Relaxed point defects in BeTe (P63mc)

Each is one defect in a periodic cell, named by the atoms that it adds and removes. Nearby atoms may have rearranged, and its site needn't be the most stable one. Unless it was free, the lattice is the bulk crystal's, which may come from another functional.

One interstitial H atom (Be28HTe28, charge +1), loosely relaxed in r2SCAN+rVV10:
57
Lattice="-7.9579 -6.8917 0 -9.9474 3.4459 0 0 0 -13.0636" pbc="T T T"
Te -9.994 -3.413 -10.676
Te -5.97 -3.416 -10.667
Te -7.979 -6.865 -10.617
Te -13.95 -3.434 -10.637
Te -11.965 0.016 -10.644
Te -7.978 0.012 -10.637
Te -3.996 0.015 -10.636
Be -7.983 -4.526 -9.946
Be -11.958 -4.574 -9.831
Be -13.946 -1.132 -9.828
Be -9.974 -1.117 -9.84
Be -5.984 -1.123 -9.83
Be -2.007 -1.13 -9.838
Be -7.977 2.315 -9.836
Te -8.008 -4.271 -7.472
Te -11.956 -4.59 -7.373
Te -13.948 -1.16 -7.368
Te -2.042 -1.177 -7.368
Te -9.982 -1.091 -7.377
Te -5.99 -1.145 -7.363
Te -7.934 2.284 -7.372
H -8.429 -5.917 -7.132
Be -13.931 -3.45 -6.509
Be -10.063 -3.355 -6.508
Be -5.903 -3.432 -6.476
Be -11.979 -0.035 -6.503
Be -7.975 -0.02 -6.513
Be -4.005 0.01 -6.509
Be -9.948 3.004 -6.37
Te -13.934 -3.445 -4.093
Te -9.962 -3.436 -4.096
Te -5.979 -3.444 -4.078
Te -11.951 0.002 -4.086
Te -7.971 0.005 -4.091
Te -3.999 0.003 -4.094
Te -0.01 -0.002 -4.051
Be -9.983 -5.743 -3.279
Be -15.907 -2.304 -3.265
Be -11.958 -2.3 -3.27
Be -7.975 -2.296 -3.276
Be -3.989 -2.298 -3.269
Be -5.985 1.145 -3.269
Be -9.962 1.122 -3.243
Te -9.965 -5.733 -0.832
Te -15.931 -2.291 -0.822
Te -11.964 -2.286 -0.833
Te -7.976 -2.285 -0.835
Te -3.991 -2.284 -0.831
Te -9.961 1.156 -0.807
Te -5.984 1.154 -0.825
Be -7.975 -6.869 -0.007
Be -13.941 -3.435 -0.012
Be -9.971 -3.422 -0.042
Be -5.979 -3.424 -0.038
Be -11.955 0.014 -0.014
Be -7.967 0.014 -0.009
Be -3.993 0.017 -0.013

One interstitial H atom (Be28HTe28, charge -1), loosely relaxed in r2SCAN+rVV10:
57
Lattice="-7.9579 -6.8917 0 -9.9474 3.4459 0 0 0 -13.0636" pbc="T T T"
Be -13.953 -3.459 -13.061
Be -5.999 -3.458 -13.061
Be -11.954 -0.006 -13.061
Be -4.016 -0.01 -13.056
Be -9.99 -3.438 -12.999
Be -7.975 -0.041 -13.003
Te -0.152 -0.059 -10.729
Te -9.947 -3.468 -10.61
Te -5.917 -3.453 -10.643
Te -13.915 -3.413 -10.643
Te -11.897 0.014 -10.64
Te -7.964 0.023 -10.611
Te -4.03 -0.012 -10.626
Be -9.915 -1.18 -9.878
Be -13.845 -1.11 -9.865
Be -11.93 -4.57 -9.84
Be -6.043 -1.153 -9.843
Be -2.062 -1.157 -9.795
Be -7.246 -5.098 -9.506
Be -16.012 -3.741 -9.515
H -16.07 -2.393 -8.992
Te -11.985 -4.6 -7.362
Te -13.93 -1.151 -7.372
Te -9.979 -1.159 -7.384
Te -6.005 -1.181 -7.369
Te -7.997 -4.602 -7.266
Te -2.019 -1.149 -7.338
Te -7.997 2.275 -7.266
Be -13.962 -3.454 -6.513
Be -5.984 -3.478 -6.513
Be -10.01 -3.447 -6.542
Be -7.994 -0.056 -6.541
Be -11.96 -0.022 -6.536
Be -4.029 -0.019 -6.548
Be -0.031 -0.014 -6.466
Te -13.949 -3.457 -4.078
Te -9.977 -3.46 -4.095
Te -5.982 -3.463 -4.078
Te -11.966 -0.01 -4.096
Te -7.99 -0.021 -4.094
Te -4.008 -0.008 -4.107
Te -0.043 -0.021 -4.057
Be -9.994 -5.76 -3.257
Be -15.948 -2.325 -3.261
Be -11.965 -2.313 -3.264
Be -7.985 -2.328 -3.262
Be -4.003 -2.31 -3.264
Be -9.979 1.112 -3.261
Be -6.002 1.12 -3.268
Te -10.004 -5.741 -0.822
Te -15.942 -2.317 -0.816
Te -11.973 -2.31 -0.826
Te -7.992 -2.328 -0.822
Te -4.004 -2.318 -0.82
Te -9.963 1.11 -0.829
Te -6.007 1.126 -0.822
Be -0.045 -0.014 -0.062

One interstitial H atom (Be28HTe28, atomic moments summing to 0.6 μB), loosely relaxed in r2SCAN+rVV10:
57
Lattice="-7.9579 -6.8917 0 -9.9474 3.4459 0 0 0 -13.0636" pbc="T T T"
Be -7.977 0.002 -13.059
Be -7.981 -6.879 -13.043
Te -10.001 -3.409 -10.681
Te -5.971 -3.415 -10.684
Te -7.983 -6.86 -10.593
Te -13.962 -3.437 -10.634
Te -11.98 0.021 -10.637
Te -7.984 -0.001 -10.627
Te -4 0.014 -10.637
Be -7.987 -4.5 -9.901
Be -11.962 -4.569 -9.829
Be -13.96 -1.134 -9.816
Be -9.991 -1.118 -9.817
Be -5.981 -1.129 -9.812
Be -2.015 -1.125 -9.803
Be -7.984 2.301 -9.807
Te -8.011 -4.132 -7.53
Te -11.954 -4.546 -7.377
Te -13.991 -1.17 -7.365
Te -2.059 -1.152 -7.355
Te -10.026 -1.061 -7.359
Te -5.93 -1.1 -7.356
Te -7.923 2.211 -7.362
H -7.837 -5.978 -6.924
Be -13.962 -3.466 -6.532
Be -5.956 -3.38 -6.544
Be -10.043 -3.349 -6.535
Be -7.961 -0.055 -6.534
Be -12.037 0.016 -6.538
Be -3.981 0.061 -6.525
Be -9.943 3.06 -6.42
Te -13.956 -3.453 -4.103
Te -9.973 -3.45 -4.108
Te -6 -3.459 -4.116
Te -11.973 -0.003 -4.102
Te -7.989 -0.014 -4.096
Te -4.005 0 -4.098
Te -9.971 3.4 -4.055
Be -9.974 -5.765 -3.287
Be -15.946 -2.321 -3.283
Be -11.973 -2.31 -3.292
Be -7.984 -2.313 -3.288
Be -4.014 -2.312 -3.287
Be -6.002 1.133 -3.283
Be -9.982 1.113 -3.237
Te -9.971 -5.74 -0.831
Te -15.941 -2.3 -0.826
Te -11.978 -2.293 -0.846
Te -7.99 -2.293 -0.841
Te -4 -2.287 -0.839
Te -9.972 1.142 -0.794
Te -5.997 1.148 -0.832
Be -13.953 -3.441 -0.007
Be -9.988 -3.427 -0.039
Be -5.986 -3.428 -0.041
Be -11.968 0.005 -0.005
Be -4.002 0.016 -0.01
